Relaxed structures: SrZrO3/YInO3 on SrZr0.25Sn0.75O3(001)

Each layer is strained to the substrate's lattice, and an alloy is one ordered cell. In a superlattice, the layers' middles were held while the interfaces relaxed.

Bulk YInO3, strained in its (001) plane, started from a⁻a⁻c⁺ tilts (YInO3), relaxed in r2SCAN:
{"group": "Pnma", "cell": {"a": 5.745, "b": 7.95, "c": 5.745}, "sites": [["In", "4a", 0, 0, 0], ["O", "4c", 0.0705, 0.25, 0.1405], ["O", "8d", 0.1858, 0.0693, 0.6858], ["Y", "4c", 0.0569, 0.75, 0.4876]]}

Bulk YInO3, strained in its (001) plane, started from a⁻a⁻c⁻ tilts (YInO3), relaxed in r2SCAN:
{"group": "Imma", "cell": {"a": 5.745, "b": 8.217, "c": 5.745}, "sites": [["In", "4a", 0, 0, 0], ["O", "4e", 0, 0.25, 0.8489], ["O", "8g", 0.25, 0.084, 0.25], ["Y", "4e", 0, 0.25, 0.4612]]}

A superlattice of the two layers (13 In, 72 O, 11 Sr, 13 Y and 11 Zr atoms), relaxed in r2SCAN:
120
Lattice="5.745 0 0 0 5.745 0 0 0 48.6105" pbc="T T T"
Zr 5.673 5.734 0.005
O 3.918 0.978 0.276
O 4.765 3.901 0.282
O 0.391 0.106 2.054
Sr 5.733 2.684 2.119
O 2.457 2.993 2.094
Sr 2.869 5.541 2.118
O 4.061 1.179 3.846
O 4.553 4.056 3.856
Zr 2.868 2.862 4.132
Zr 5.737 5.736 4.153
O 1.193 1.664 4.453
O 1.668 4.543 4.455
Sr 2.839 0.17 6.214
O 3.27 2.77 6.214
Sr 0.025 3.039 6.215
O 5.341 5.647 6.214
O 1.196 1.677 7.974
O 1.677 4.55 7.974
Zr 0 0 8.282
Zr 2.873 2.873 8.282
O 4.068 1.195 8.589
O 4.549 4.068 8.589
O 0.402 0.098 10.352
Sr 5.715 2.702 10.352
O 2.471 2.971 10.352
Sr 2.902 5.575 10.352
O 4.068 1.195 12.115
O 4.549 4.068 12.115
Zr 0 0 12.422
Zr 2.873 2.873 12.422
O 1.196 1.677 12.73
O 1.677 4.55 12.73
Sr 2.843 0.17 14.493
O 3.274 2.774 14.493
Sr 0.03 3.043 14.493
O 5.343 5.647 14.493
O 1.673 4.546 16.237
O 1.203 1.673 16.258
Zr 2.87 2.878 16.564
Zr 0.006 5.739 16.565
O 4.083 1.212 16.877
O 4.541 4.078 16.863
O 0.431 0.083 18.634
Sr 5.714 2.679 18.591
O 2.442 3.012 18.637
Sr 2.911 5.588 18.613
O 4.109 1.224 20.29
O 4.601 4.06 20.311
Zr 5.72 0.016 20.713
Zr 2.92 2.913 20.705
O 1.274 1.636 21.056
O 1.768 4.637 21.183
O 3.434 2.554 22.66
O 5.031 5.602 22.685
Y 2.784 0.341 22.761
Sr 0.069 3.102 22.788
O 1.314 1.591 24.146
O 1.961 4.704 24.28
In 2.903 2.851 24.771
In 0.086 5.706 24.765
O 4.101 1.131 25.34
O 4.748 3.923 25.256
O 2.053 3.274 26.735
Y 2.974 5.418 26.677
O 0.836 0.394 26.773
Y 5.65 2.523 26.787
O 4.598 3.98 28.119
O 3.9 1.06 28.188
In 2.836 2.875 28.729
In 5.723 5.734 28.731
O 1.002 1.826 29.255
O 1.731 4.637 29.347
Y 2.796 0.318 30.713
O 3.662 2.468 30.713
Y 0.072 3.205 30.738
O 4.917 5.334 30.725
O 1.067 1.805 32.16
O 1.805 4.677 32.16
In 0 0 32.711
In 2.873 2.873 32.711
O 3.94 1.068 33.263
O 4.678 3.94 33.263
O 0.807 0.405 34.699
Y 5.674 2.545 34.699
O 2.065 3.278 34.699
Y 2.943 5.418 34.699
O 3.94 1.068 36.135
O 4.678 3.94 36.135
In 0 0 36.686
In 2.873 2.873 36.686
O 1.067 1.805 37.237
O 1.805 4.677 37.237
Y 2.802 0.327 38.674
O 3.68 2.467 38.674
Y 0.071 3.2 38.674
O 4.938 5.34 38.674
O 1.05 1.817 40.122
O 1.787 4.668 40.093
In 0.001 0.001 40.661
In 2.862 2.875 40.662
O 3.927 1.064 41.181
O 4.647 3.964 41.244
O 0.838 0.415 42.639
Y 5.663 2.544 42.643
O 2.065 3.285 42.656
Y 2.973 5.423 42.65
O 4.016 1.106 44.024
O 4.723 3.935 44.115
In 2.885 2.874 44.626
In 0.045 5.744 44.622
O 1.122 1.778 45.247
O 1.851 4.69 45.202
O 3.669 2.485 46.594
Y 0.065 3.183 46.646
O 4.996 5.387 46.616
Y 2.796 0.343 46.681
O 1.114 1.665 48.089
O 1.685 4.6 48.08
In 2.909 2.883 48.605
